Relaxed surfaces of SSe8 (C2)

Miller indices refer to the conventional cell with roughly a = 22.2 Å, b = 4.4 Å, c = 5.0 Å, beta = 90.3°. A slab's termination, or an adsorbate's site, needn't be the most stable one. Unless it was free, the lattice is the bulk crystal's, which may come from another functional.

A (310) slab (3 S and 24 Se atoms), relaxed in r2SCAN+rVV10 with the first 9 atoms held:
27
Lattice="4.9613 0 0 -0.0599 12.8659 0 0 0 23.1344" pbc="T T F"
Se 3.297 3.56 10.712
Se 3.224 7.775 10.7
Se 3.213 12.141 10.732
Se 1.618 0.744 11.61
Se 1.544 4.987 11.551
Se 1.569 9.256 11.558
S 4.901 3.594 12.285
Se 4.868 7.79 12.425
Se 4.875 12.094 12.435
Se 3.336 5.769 6.921
Se 3.258 9.969 6.937
Se 3.328 1.462 6.973
Se 1.571 7.166 7.739
Se 1.647 2.876 7.814
Se 1.579 11.41 7.758
S 4.917 5.779 8.49
Se 0 1.387 8.686
Se 4.884 9.949 8.659
Se 3.29 1.382 14.511
Se 3.213 5.615 14.47
Se 3.187 9.979 14.493
Se 1.557 7.099 15.336
Se 1.535 2.795 15.358
Se 1.534 11.446 15.384
S 4.873 1.452 16.097
Se 4.834 5.689 16.19
Se 4.822 9.99 16.198

A (100) slab (1 S and 8 Se atoms), relaxed in r2SCAN+rVV10:
9
Lattice="4.3514 0 0 0 4.9613 0 0 0 22.9197" pbc="T T F"
Se 3.938 3.232 6.937
Se 1.025 4.917 7.737
Se 3.903 1.601 8.646
Se 1.695 3.296 10.633
S 3.034 4.901 11.46
Se 1.695 1.545 12.286
Se 3.903 3.241 14.274
Se 1.025 4.886 15.183
Se 3.938 1.61 15.982

A (510) slab (4 S and 32 Se atoms), relaxed in r2SCAN+rVV10 with the first 15 atoms held:
36
Lattice="4.9613 0 0 -0.0599 15.5328 0 0 0 26.95" pbc="T T F"
Se 3.164 13.564 11.062
Se 1.484 10.652 11.215
S 4.842 9.124 11.591
Se 3.213 2.26 12.147
Se 1.509 14.793 12.252
Se 4.808 13.161 12.74
Se 3.237 6.423 13.162
Se 1.558 3.473 13.354
Se 4.875 1.803 13.788
Se 3.164 10.516 14.168
Se 1.484 7.604 14.321
S 4.842 6.076 14.697
Se 3.153 14.745 15.253
Se 1.509 11.746 15.358
Se 4.808 10.114 15.846
Se 3.25 12.506 6.987
Se 3.253 1.132 7.949
Se 1.505 13.726 8.076
S 4.862 12.188 8.475
Se 3.252 5.345 9.048
Se 1.573 2.328 9.099
Se 4.878 0.691 9.608
Se 3.242 9.48 10.074
Se 1.568 6.487 10.227
Se 4.883 4.821 10.685
Se 3.249 3.374 16.303
Se 1.574 0.425 16.478
Se 4.799 14.335 16.914
Se 3.171 7.448 17.278
Se 1.493 4.521 17.48
S 4.832 3.03 17.853
Se 3.144 11.652 18.304
Se 1.512 8.663 18.482
Se 4.785 7.097 18.975
Se 1.499 12.828 19.546
Se 4.787 11.251 19.971

A (110) slab (3 S and 24 Se atoms), relaxed in r2SCAN+rVV10 with the first 12 atoms held:
27
Lattice="4.9613 0 0 -0.0599 11.2987 0 0 0 26.7416" pbc="T T F"
Se 3.273 4.866 11.22
S 4.901 9.455 11.252
Se 1.618 6.543 11.561
Se 3.284 0.737 12.639
Se -0.026 5.386 12.842
Se 1.629 2.418 12.957
Se 3.297 8.063 14.049
Se 4.928 1.323 14.261
Se 1.544 9.687 14.367
Se 3.273 4.028 15.49
S 4.901 8.617 15.522
Se 1.618 5.705 15.831
Se 3.321 5.64 7.011
Se 1.642 7.234 7.336
Se 3.304 1.544 8.391
Se 1.622 3.175 8.682
Se -0.002 6.143 8.66
Se 3.313 8.894 9.772
Se 4.922 2.119 10.025
Se 1.538 10.496 10.059
Se 3.231 11.247 16.899
Se 4.929 4.565 17.093
Se 1.63 1.635 17.207
Se 3.267 7.302 18.346
Se 4.9 0.624 18.494
Se 1.524 8.924 18.655
S 4.877 7.861 19.782
